Relaxed structures from a DFT study of one Au atom on free-standing monolayer 1H-MoS2 with a vacancy of one Mo and all its six S neighbours

They can include metastable forms and reference structures, such as a clean host or a free molecule. Learned potentials proposed many of the starting structures, and made any amorphous part.

A slab (AuMo26S48, net moment 1 μB), relaxed in r2SCAN+rVV10:
75
Lattice="14.2758 8.2421 0 -14.2758 8.2421 0 0 0 17" pbc="T T F"
S 11.293 9.958 6.949
S -0.013 13.088 6.945
S 2.955 1.715 6.951
S -4.739 4.541 6.956
S -1.56 4.469 6.955
S 1.534 4.468 6.957
S 4.713 4.54 6.957
S 7.932 4.588 6.954
S -9.653 7.347 6.953
S -6.379 7.326 6.957
S -3.173 7.32 6.956
S -0.013 7.318 6.952
S 3.147 7.32 6.956
S 6.352 7.326 6.956
S 9.627 7.346 6.952
S -8.001 10.07 6.959
S -4.765 10.096 6.955
S -1.574 10.132 6.956
S 1.548 10.131 6.955
S 4.739 10.095 6.955
S 7.974 10.07 6.958
S 6.317 12.83 6.954
S -3.095 12.919 6.96
S 3.069 12.919 6.96
Au -0.018 0.065 8.5
Mo -4.678 2.7 8.501
Mo -1.43 2.651 8.497
Mo 1.404 2.65 8.499
Mo 4.652 2.699 8.502
Mo -6.351 5.48 8.502
Mo -3.16 5.461 8.501
Mo -0.013 5.45 8.5
Mo 3.134 5.46 8.502
Mo 6.325 5.48 8.503
Mo 9.551 5.52 8.501
Mo -11.291 8.137 8.5
Mo 11.264 8.138 8.498
Mo -7.998 8.242 8.503
Mo -4.773 8.247 8.503
Mo 4.747 8.247 8.503
Mo 7.972 8.243 8.501
Mo -1.586 8.264 8.502
Mo 1.56 8.264 8.502
Mo -6.376 10.995 8.503
Mo -3.16 11.037 8.502
Mo 3.134 11.037 8.502
Mo 6.35 10.995 8.503
Mo -0.013 11.103 8.501
Mo 4.699 13.763 8.501
Mo -1.586 13.956 8.5
Mo 1.561 13.956 8.499
S 2.952 1.713 10.05
S -4.738 4.54 10.047
S -1.56 4.466 10.042
S 1.533 4.467 10.044
S 4.713 4.54 10.048
S -9.656 7.347 10.049
S -6.379 7.326 10.049
S -3.172 7.319 10.048
S -0.013 7.316 10.05
S 3.147 7.319 10.048
S 6.353 7.326 10.049
S 9.63 7.348 10.048
S 11.298 9.956 10.047
S -8.001 10.07 10.047
S -4.764 10.096 10.05
S -1.574 10.132 10.048
S 1.548 10.132 10.048
S 4.739 10.096 10.049
S 7.976 10.07 10.046
S -3.093 12.921 10.042
S 3.067 12.921 10.041
S 7.934 4.589 10.051
S 6.317 12.83 10.051
S -0.012 13.091 10.055

A slab (AuMo26S48, net moment 1 μB), relaxed in r2SCAN+rVV10:
75
Lattice="14.2758 8.2421 0 -14.2758 8.2421 0 0 0 17" pbc="T T F"
S -4.745 4.549 6.95
S -11.255 9.973 6.943
S 11.253 9.973 6.943
S -1.553 4.431 6.967
S 1.551 4.431 6.967
S 4.743 4.549 6.95
S -7.966 4.602 6.951
S 7.964 4.602 6.951
S -6.368 7.335 6.952
S -3.164 7.3 6.951
S -0.001 7.284 6.95
S 3.162 7.3 6.952
S 6.367 7.335 6.952
S -9.657 7.371 6.963
S 9.655 7.371 6.962
S -7.959 10.081 6.953
S -4.738 10.098 6.953
S -1.568 10.098 6.953
S 1.566 10.098 6.953
S 4.736 10.098 6.953
S 7.957 10.081 6.953
S -3.067 12.932 6.961
S 3.065 12.932 6.961
S -0.001 13.007 6.962
Mo -1.472 2.58 8.499
Mo 1.47 2.58 8.499
Mo 4.704 2.715 8.499
Mo -3.156 5.443 8.499
Mo -0.001 5.42 8.499
Mo 3.154 5.443 8.499
Mo -9.579 5.535 8.499
Mo -6.352 5.49 8.499
Mo 6.35 5.49 8.499
Mo 9.577 5.535 8.499
Mo -11.295 8.199 8.5
Mo -4.756 8.244 8.499
Mo -1.577 8.234 8.499
Mo 1.575 8.234 8.499
Mo 4.754 8.244 8.499
Mo 11.293 8.199 8.5
Mo -7.979 8.256 8.5
Mo 7.977 8.256 8.5
Mo -6.343 11.006 8.5
Mo -3.134 11.035 8.499
Mo 3.132 11.035 8.499
Mo 6.341 11.006 8.499
Mo 9.57 10.957 8.499
Mo -0.001 11.052 8.499
Mo -1.541 13.94 8.498
Mo 1.539 13.94 8.498
Au -0.001 16.445 8.504
S -1.551 4.43 10.031
S 1.549 4.43 10.031
S -4.745 4.549 10.048
S 4.743 4.549 10.048
S -7.966 4.602 10.047
S 7.964 4.602 10.048
S -6.368 7.334 10.046
S -3.164 7.3 10.046
S -0.001 7.285 10.047
S 3.162 7.3 10.046
S 6.366 7.334 10.046
S -9.657 7.371 10.037
S 9.655 7.372 10.037
S -7.959 10.081 10.046
S -4.737 10.098 10.045
S -1.568 10.098 10.045
S 1.567 10.098 10.045
S 4.735 10.098 10.045
S 7.957 10.081 10.046
S -3.067 12.933 10.037
S 3.065 12.932 10.037
S -0.001 13.008 10.033
S -11.255 9.974 10.057
S 11.253 9.974 10.057

A slab (AuMo26S48, net moment 1 μB), relaxed in r2SCAN+rVV10:
75
Lattice="14.2758 8.2421 0 -14.2758 8.2421 0 0 0 17" pbc="T T F"
S -2.945 1.7 6.945
S 2.962 1.715 6.951
S -4.727 4.532 6.954
S -1.552 4.453 6.959
S 1.536 4.464 6.953
S 4.721 4.534 6.956
S -7.945 4.587 6.951
S 7.941 4.591 6.952
S -6.363 7.322 6.955
S -3.163 7.313 6.953
S -0.006 7.312 6.952
S 3.156 7.311 6.954
S 6.361 7.324 6.953
S -9.64 7.351 6.957
S 9.643 7.359 6.959
S -7.986 10.068 6.955
S -4.754 10.095 6.954
S -1.567 10.128 6.956
S 1.564 10.124 6.955
S 4.753 10.091 6.955
S 7.988 10.07 6.954
S -3.098 12.921 6.952
S 3.09 12.914 6.957
S -0.004 13.06 6.951
Mo -1.409 2.63 8.5
Mo -4.666 2.694 8.5
Mo 1.403 2.652 8.5
Mo 4.664 2.693 8.5
Mo -0.007 5.445 8.5
Mo -9.562 5.52 8.5
Mo -6.338 5.475 8.5
Mo -3.15 5.452 8.5
Mo 3.14 5.451 8.5
Mo 6.335 5.479 8.5
Mo 9.557 5.525 8.5
Mo -11.278 8.147 8.5
Mo 11.294 8.147 8.5
Au -14.224 8.212 8.501
Mo -7.979 8.24 8.5
Mo -4.76 8.244 8.5
Mo 4.756 8.242 8.501
Mo 7.979 8.244 8.5
Mo -1.578 8.258 8.5
Mo 1.57 8.258 8.5
Mo -6.367 10.995 8.5
Mo -3.151 11.039 8.5
Mo 3.15 11.032 8.501
Mo 6.365 10.993 8.5
Mo 0 11.097 8.5
Mo -1.595 13.942 8.5
Mo 1.581 13.935 8.5
S 2.963 1.716 10.049
S -4.727 4.531 10.046
S -1.552 4.453 10.041
S 1.536 4.464 10.048
S 4.721 4.534 10.044
S -7.945 4.587 10.049
S 7.941 4.591 10.049
S -6.363 7.322 10.046
S -3.163 7.313 10.047
S -0.006 7.312 10.049
S 3.155 7.311 10.047
S 6.361 7.324 10.048
S -9.64 7.351 10.044
S 9.643 7.359 10.041
S -7.986 10.068 10.046
S -4.754 10.095 10.046
S -1.567 10.128 10.044
S 1.563 10.124 10.046
S 4.753 10.091 10.047
S 7.988 10.07 10.046
S -3.098 12.921 10.048
S 3.089 12.915 10.044
S -0.004 13.059 10.049
S -2.946 1.7 10.055
